Relaxed structures: Nb2V3Rh

The amount of Mo in Nb2V3Rh was varied, by putting it in place of one V atom in cells of 36 and 12 atoms. In each cell the atoms and the lattice relaxed.

Nb2V3Rh (P63/mmc), relaxed in PBEsol:
{"group": "P6_3/mmc", "cell": {"a": 4.963, "c": 8.326}, "sites": [["Nb", "4f", "1/3", "2/3", 0.056], ["Rh", "2a", 0, 0, 0], ["V", "6h", 0.1717, 0.3434, 0.75]]}

Nb2V3Rh (P63/mmc), relaxed in HSE06:
{"group": "P6_3/mmc", "cell": {"a": 4.98, "c": 8.319}, "sites": [["Nb", "4f", "1/3", "2/3", 0.056], ["Rh", "2a", 0, 0, 0], ["V", "6h", 0.172, 0.344, 0.75]]}

Mo substituting for V in Nb2V3Rh (P63/mmc), 5.56% Mo, relaxed in r2SCAN:
{"group": "Amm2", "cell": {"a": 8.374, "b": 15.038, "c": 8.692}, "sites": [["Mo", "2a", 0, 0, 0.158], ["Nb", "4c", 0.1939, 0, 0.6672], ["Nb", "4c", 0.3108, 0, 0.9988], ["Nb", "8f", 0.1952, 0.1676, 0.1664], ["Nb", "8f", 0.3068, 0.1665, 0.5001], ["Rh", "4c", 0.2544, 0, 0.3366], ["Rh", "8f", 0.2501, 0.1667, 0.8334], ["V", "2b", 0.5, 0, 0.5064], ["V", "4d", 0, 0.0818, 0.9169], ["V", "4d", 0, 0.0852, 0.4189], ["V", "4d", 0, 0.1667, 0.6621], ["V", "4d", 0, 0.2464, 0.4192], ["V", "4e", 0.5, 0.0809, 0.7479], ["V", "4e", 0.5, 0.0863, 0.2466], ["V", "4e", 0.5, 0.1672, 0.0052], ["V", "4e", 0.5, 0.2479, 0.2485]]}

Mo substituting for V in Nb2V3Rh (P63/mmc), 5.56% Mo, relaxed in PBEsol:
{"group": "Amm2", "cell": {"a": 8.351, "b": 14.895, "c": 8.614}, "sites": [["Mo", "2a", 0, 0, 0.1586], ["Nb", "4c", 0.1942, 0, 0.6671], ["Nb", "4c", 0.3099, 0, 0.9988], ["Nb", "8f", 0.1955, 0.1675, 0.1664], ["Nb", "8f", 0.3063, 0.1666, 0.5001], ["Rh", "4c", 0.2539, 0, 0.3367], ["Rh", "8f", 0.2502, 0.1668, 0.8334], ["V", "2b", 0.5, 0, 0.5066], ["V", "4d", 0, 0.0818, 0.9164], ["V", "4d", 0, 0.0854, 0.4195], ["V", "4d", 0, 0.1669, 0.662], ["V", "4d", 0, 0.2466, 0.4192], ["V", "4e", 0.5, 0.081, 0.7478], ["V", "4e", 0.5, 0.0862, 0.2468], ["V", "4e", 0.5, 0.1671, 0.0051], ["V", "4e", 0.5, 0.2477, 0.2483]]}

Mo substituting for V in Nb2V3Rh (P63/mmc), 5.56% Mo, relaxed in HSE06:
{"group": "Amm2", "cell": {"a": 8.336, "b": 14.952, "c": 8.647}, "sites": [["Mo", "2a", 0, 0, 0.1565], ["Nb", "4c", 0.195, 0, 0.6672], ["Nb", "4c", 0.3113, 0, 0.9986], ["Nb", "8f", 0.1956, 0.1675, 0.1664], ["Nb", "8f", 0.3062, 0.1665, 0.5001], ["Rh", "4c", 0.255, 0, 0.3366], ["Rh", "8f", 0.2502, 0.1667, 0.8335], ["V", "2b", 0.5, 0, 0.5058], ["V", "4d", 0, 0.0816, 0.9164], ["V", "4d", 0, 0.085, 0.4194], ["V", "4d", 0, 0.1665, 0.6624], ["V", "4d", 0, 0.2458, 0.4198], ["V", "4e", 0.5, 0.0806, 0.7478], ["V", "4e", 0.5, 0.0866, 0.2459], ["V", "4e", 0.5, 0.1674, 0.0059], ["V", "4e", 0.5, 0.2479, 0.2488]]}

Mo substituting for V in Nb2V3Rh (P63/mmc), 16.7% Mo, relaxed in r2SCAN:
12
Lattice="5.0149 0 0 -2.5074 4.3579 0 0 0 8.4275" pbc="T T T"
Nb 0 2.905 0.442
V 1.284 0.727 2.107
V 3.73 0.727 2.107
Mo 2.507 2.837 2.107
Nb 0 2.905 3.771
Rh 0 0.032 4.249
Nb 2.507 1.443 4.729
V 0 1.512 6.321
V -1.215 3.613 6.321
V 1.215 3.613 6.321
Nb 2.507 1.443 7.912
Rh 0 0.032 8.392

Mo substituting for V in Nb2V3Rh (P63/mmc), 16.7% Mo, relaxed in PBEsol:
12
Lattice="4.9667 0 0 -2.4833 4.3238 0 0 0 8.3969" pbc="T T T"
Nb 0 2.882 0.441
V 1.272 0.721 2.099
V 3.695 0.721 2.099
Mo 2.483 2.819 2.099
Nb 0 2.882 3.758
Rh 0 0.032 4.231
Nb 2.483 1.432 4.705
V 0 1.499 6.298
V -1.204 3.584 6.298
V 1.204 3.584 6.298
Nb 2.483 1.432 7.89
Rh 0 0.032 8.364

Mo substituting for V in Nb2V3Rh (P63/mmc), 16.7% Mo, relaxed in HSE06:
12
Lattice="4.9836 0 0 -2.4918 4.3392 0 0 0 8.3865" pbc="T T T"
Nb 0 2.894 0.431
V 1.279 0.724 2.097
V 3.705 0.724 2.097
Mo 2.492 2.823 2.097
Nb 0 2.894 3.762
Rh 0 0.032 4.229
Nb 2.492 1.436 4.707
V 0 1.509 6.29
V -1.205 3.596 6.29
V 1.205 3.596 6.29
Nb 2.492 1.436 7.873
Rh 0 0.032 8.351
